Relaxed surfaces of BSi11Nb12 (Amm2)

Miller indices refer to the conventional cell with roughly a = 7.4 Å, b = 10.4 Å, c = 9.3 Å. A slab's termination, or an adsorbate's site, needn't be the most stable one. Unless it was free, the lattice is the bulk crystal's, which may come from another functional.

A (231) slab (5 B, 60 Nb and 55 Si atoms), relaxed in PBEsol with the first 36 atoms held:
120
Lattice="10.1337 0 0 3.7708 14.421 0 0 0 25.4561" pbc="T T F"
Si 4.812 0.029 10.675
Nb 2.948 1.774 10.714
Si 10.511 2.526 10.698
B 7.255 9.6 10.74
Si 6.007 4.896 10.761
Si 11.718 7.397 10.771
Si 1.086 0.921 12.339
Si 6.716 3.279 12.323
Si 2.254 5.689 12.303
Si 7.943 8.156 12.253
Si 3.511 10.495 12.302
Si 9.229 12.893 12.324
Nb 8.677 1.596 12.444
Nb 4.161 3.887 12.497
Nb 9.912 6.424 12.474
Nb 5.459 8.787 12.479
Nb 11.177 11.213 12.461
Nb 6.729 13.581 12.46
Nb 7.924 10.706 12.832
Nb 5.355 1.145 12.907
Si 8.803 4.188 13.05
Nb 6.793 5.906 12.995
Nb 3.586 13.123 12.972
Nb 1.234 3.427 13.071
Si 4.3 6.541 13.106
Nb 2.436 8.287 13.146
Si 9.999 9.039 13.13
B 2.973 1.691 13.172
Si 5.495 11.408 13.192
Si 11.206 13.91 13.203
Si 3.661 0.248 14.685
Si 9.362 2.587 14.734
Si 11.876 12.201 14.734
Si 4.947 4.985 14.756
Si 10.708 7.434 14.771
Si 6.204 9.791 14.755
Si 1.346 4.56 7.308
Si 7.028 6.949 7.307
Si 2.627 9.393 7.313
Si 8.3 11.802 7.313
Si 3.873 14.204 7.266
Si 5.955 2.251 7.359
Nb 7.834 0.515 7.829
Nb 3.443 2.859 7.828
Nb 10.297 10.061 7.833
Nb 5.887 12.5 7.844
Nb 8.973 5.126 7.853
Si 3.454 5.445 7.914
Nb 4.625 7.677 7.884
Si 9.135 7.804 7.895
Si 10.412 12.691 7.906
Si 2.165 0.701 7.968
Si 4.73 10.269 7.986
Nb 4.715 0.037 8.191
Nb 10.268 2.416 8.193
B 7.809 2.999 8.228
Nb 6.011 4.739 8.248
Nb 11.665 7.199 8.223
Nb 12.92 12.028 8.211
Nb 7.271 9.618 8.333
Si 8.454 1.667 9.884
Si 4 4.025 9.908
Si 9.729 6.43 9.87
Si 5.37 8.862 9.945
Si 10.982 11.245 9.891
Si 6.542 13.662 9.894
Nb 1.539 4.698 10.028
Nb 7.245 7.075 10.037
Nb 2.821 9.501 10.037
Nb 4.066 14.331 10.039
Nb 5.967 2.276 10.053
Nb 8.437 11.788 10.076
Nb 8.479 4.214 10.408
Nb 9.654 9.042 10.407
Nb 4.095 6.62 10.473
Nb 11.071 13.827 10.492
Nb 5.46 11.381 10.555
Si 13.047 12.128 10.707
Nb 1.173 0.875 14.977
Nb 6.905 3.299 14.962
Nb 2.449 5.686 14.977
Nb 8.176 8.094 14.951
Nb 3.645 10.404 14.97
Nb 9.398 12.923 14.967
Nb 3.694 2.792 15.311
Nb 8.244 0.395 15.448
Nb 9.452 5.222 15.4
Nb 4.876 7.646 15.38
Nb 6.281 12.436 15.419
Si 5.713 1.059 15.501
Nb 10.836 9.951 15.481
Si 8.285 10.658 15.484
Si 3.8 13.02 15.539
Si 1.237 3.441 15.616
Si 6.952 5.891 15.563
B 2.491 8.21 15.592
Nb 3.818 0.277 17.216
Nb 5.037 5.095 17.248
Nb 6.314 9.919 17.239
Nb 12.002 12.342 17.246
Nb 9.415 2.588 17.27
Nb 10.74 7.532 17.252
Si 3.095 6.855 17.371
Si 7.559 4.438 17.539
Si 8.82 9.268 17.519
Nb 3.133 9.393 17.513
Si 1.831 1.993 17.561
Nb 6.419 2.2 17.577
Nb 1.948 4.622 17.63
Nb 7.63 7.045 17.616
Si 4.357 11.628 17.551
Nb 8.878 11.874 17.59
Si 10.161 14.089 17.576
Nb 4.249 14.258 17.622
B 8.306 0.51 17.778
Si 3.958 2.884 18.093
Si 9.654 5.318 18.148
Si 5.176 7.726 18.109
Si 6.441 12.551 18.149
Si 10.903 10.156 18.193

A (110) slab (4 B, 48 Nb and 44 Si atoms), relaxed in PBEsol with the first 36 atoms held:
96
Lattice="9.3166 0 0 0 12.7143 0 0 0 26.8056" pbc="T T F"
Si 0.68 1.052 11.35
Nb 3.313 1.1 11.418
Nb 7.971 7.437 11.389
Si 5.339 7.485 11.456
Si 3.861 3.652 11.84
Nb 1.304 3.546 11.916
Nb 6.004 9.932 11.895
Si 8.607 9.871 11.938
Nb 7.993 12.333 12.225
Si 0.745 6.028 12.39
Si 5.404 12.403 12.416
Nb 3.334 6.185 12.52
Nb 5.97 2.154 12.903
Si 8.532 2.154 12.903
Nb 1.449 8.511 12.903
B 4.035 8.511 12.903
Nb 3.334 10.837 13.287
Si 5.404 4.619 13.39
Si 0.745 10.994 13.416
Nb 7.993 4.689 13.581
Nb 1.304 0.762 13.891
Nb 6.004 7.09 13.911
Si 8.607 7.151 13.868
Si 3.861 0.655 13.966
Si 5.339 9.537 14.35
Nb 3.313 3.208 14.389
Nb 7.971 9.585 14.417
Si 0.68 3.255 14.456
Si 8.52 12.137 14.84
Si 3.949 5.642 14.938
Nb 1.346 5.702 14.895
Nb 5.962 12.031 14.915
Nb 3.334 8.104 15.225
Si 5.404 1.798 15.39
Si 0.745 8.174 15.416
Nb 7.993 1.956 15.519
Si 5.37 0.276 7.41
Si 8.631 2.999 7.681
Nb 7.883 0.6 7.823
Si 3.951 9.068 7.919
Nb 6.096 2.914 8.127
Si 5.362 5.418 8.236
Nb 1.457 9.493 8.172
Si 0.616 11.846 8.256
Si 3.82 1.614 8.597
Nb 7.895 5.413 8.639
Si 8.678 7.899 8.648
Nb 3.244 11.75 8.563
Nb 1.242 1.525 8.993
Si 0.806 4.069 9.135
Nb 6.063 7.903 9.088
Si 5.495 10.444 9.067
Nb 3.357 4.023 9.468
Nb 8.057 10.418 9.528
Si 3.861 6.561 9.659
Nb 6.157 0.089 9.972
B 8.678 0.051 9.96
Nb 1.308 6.411 10.012
Nb 7.96 2.422 10.317
Si 5.344 2.499 10.433
Si 0.734 8.845 10.425
Nb 3.307 8.935 10.563
Nb 6.009 5.018 10.888
Nb 1.367 11.365 10.887
Si 4.016 11.361 10.861
Si 8.573 4.872 10.987
Si 3.924 10.653 15.827
Nb 6.12 4.236 15.923
B 8.718 4.271 15.915
Nb 1.343 10.624 15.914
Nb 7.983 6.58 16.308
Si 0.656 0.395 16.376
Nb 3.273 0.373 16.413
Si 5.394 6.766 16.381
Nb 1.375 2.778 16.849
Nb 5.964 9.225 16.776
Si 3.951 2.896 16.88
Si 8.504 9.014 17.191
Nb 3.378 5.326 17.347
Nb 7.991 11.571 17.258
Si 0.757 5.181 17.518
Nb 5.902 1.346 17.798
Nb 1.415 7.704 17.751
Si 5.418 11.564 17.752
Nb 7.947 3.828 18.114
Si 8.505 1.249 18.223
Si 4.043 7.76 18.165
Nb 3.23 10.241 18.162
Nb 6.155 6.115 18.625
Si 0.697 10.196 18.567
Si 5.328 3.754 18.729
B 3.893 12.612 18.669
Nb 1.525 12.66 18.654
Si 8.665 6.453 18.923
Nb 3.28 2.049 19.105
Si 0.753 2.569 19.414

A (120) slab (3 B, 36 Nb and 33 Si atoms), relaxed in PBEsol with the first 24 atoms held:
72
Lattice="9.3166 0 0 -4.6583 8.9996 0 0 0 27.15" pbc="T T F"
Si 5.404 6.524 11.628
Nb -1.324 6.716 11.698
Si -0.797 4.101 11.901
Nb 5.962 4.026 12.008
Si 5.339 1.487 12.306
Nb 7.971 1.554 12.354
Si 3.949 8.076 12.647
Nb 1.346 8.033 12.708
Si 0.745 5.529 13.04
Nb 3.334 5.659 13.197
Nb 1.312 3.043 13.403
Si 3.874 3.043 13.403
Nb 3.334 0.427 13.609
Si 0.745 0.557 13.766
Nb -3.312 7.053 14.098
Si -0.709 7.01 14.159
Nb -1.345 4.531 14.452
Si 5.339 4.599 14.5
Nb 5.962 2.059 14.798
Si -0.797 1.984 14.905
Nb 3.334 8.37 15.108
Si 0.745 8.561 15.178
Nb 1.449 6.049 15.522
B 4.035 6.049 15.522
Si 5.298 0.465 7.314
Nb 7.836 0.48 7.605
Si 3.972 7.002 7.585
Si 0.672 4.545 7.923
Nb 1.43 7.149 8.002
Si 3.851 2.127 8.125
Nb 3.214 4.658 8.306
Si -3.837 8.581 8.479
Nb 1.323 2.131 8.614
Si -0.823 6.099 8.924
Nb -1.3 8.674 9.018
Si 5.434 3.563 9.249
Nb 5.924 6.109 9.257
Nb -1.312 3.579 9.546
Si 8.625 1.026 9.889
Nb 6.019 1.077 9.862
Nb 3.285 7.525 10.205
Si 0.658 7.587 10.327
Nb 1.346 5.067 10.562
Si 3.903 4.945 10.706
Nb 3.34 2.362 10.82
Si 0.762 2.558 10.985
Nb 1.436 0.028 11.245
B 4.013 0.056 11.282
Si 0.756 3.535 15.852
Nb 3.347 3.73 15.969
Si 3.841 1.111 16.076
Nb 1.285 1.063 16.322
Si 5.332 7.497 16.5
Nb -1.385 7.576 16.597
Si -0.673 5.131 16.845
Nb 6.017 5.003 16.94
Si 5.331 2.518 17.325
Nb 7.939 2.569 17.328
Nb 1.257 8.984 17.552
Nb 3.388 6.401 17.788
Si 3.842 8.988 17.85
Nb 1.267 3.953 18.269
Si 0.863 6.521 18.334
Nb 3.228 1.445 18.498
Si 3.89 3.974 18.702
Nb -3.25 7.972 18.852
Si 0.638 1.54 19.044
Nb -1.353 5.34 19.202
Si -0.711 8.069 19.212
B -0.617 3.202 19.443
Nb 6.357 3.128 19.538
Si 5.391 5.58 19.543

A (001) slab (3 B, 36 Nb and 33 Si atoms), relaxed in PBEsol with the first 24 atoms held:
72
Lattice="7.3557 0 0 0 10.3705 0 0 0 27.4512" pbc="T T F"
Si 1.774 5.185 12.048
Si 5.582 5.185 12.048
Si 1.855 1.729 12.113
Si 5.501 1.729 12.113
Si 1.855 8.642 12.113
Si 5.501 8.642 12.113
Nb 3.678 0 12.68
Nb 0 3.443 12.714
Nb 3.678 3.478 12.672
Nb 0 6.927 12.714
Nb 3.678 6.892 12.672
Nb 0 0 12.817
Nb 1.658 1.675 14.702
Nb 5.697 1.675 14.702
Nb 1.857 5.185 14.681
Nb 5.499 5.185 14.681
Nb 1.658 8.695 14.702
Nb 5.697 8.695 14.702
Si 3.678 0 15.242
Si 3.678 3.348 15.229
Si 3.678 7.023 15.229
Si 0 3.518 15.317
Si 0 6.853 15.317
B 0 0 15.403
Si 1.834 0 7.399
Si 5.522 0 7.399
Si 1.831 3.477 7.418
Si 5.524 3.477 7.418
Si 1.831 6.894 7.418
Si 5.524 6.894 7.418
Nb 3.678 1.737 8.038
Nb 3.678 8.634 8.038
Nb 0 1.74 8.078
Nb 3.678 5.185 8.068
Nb 0 8.63 8.078
Nb 0 5.185 8.24
Nb 1.864 0 10.021
Nb 5.491 0 10.021
Nb 1.654 3.52 10.038
Nb 5.702 3.52 10.038
Nb 1.654 6.851 10.038
Nb 5.702 6.851 10.038
Si 0 1.662 10.649
Si 3.678 1.844 10.558
Si 3.678 5.185 10.579
Si 3.678 8.526 10.558
Si 0 8.708 10.649
B 0 5.185 10.754
Si 1.767 0 16.719
Si 5.589 0 16.719
Si 1.857 3.447 16.78
Si 5.498 3.447 16.78
Si 1.857 6.924 16.78
Si 5.498 6.924 16.78
Nb 3.678 1.69 17.343
Nb 3.678 8.68 17.343
Nb 0 1.744 17.385
Nb 0 5.185 17.355
Nb 3.678 5.185 17.375
Nb 0 8.626 17.385
Nb 1.873 0 19.322
Nb 5.483 0 19.322
Nb 1.727 3.543 19.355
Nb 5.628 3.543 19.355
Nb 1.727 6.827 19.355
Nb 5.628 6.827 19.355
B 0 5.185 19.603
Si 3.678 1.793 19.931
Si 3.678 8.578 19.931
Si 0 1.743 20.017
Si 3.678 5.185 20.028
Si 0 8.627 20.017
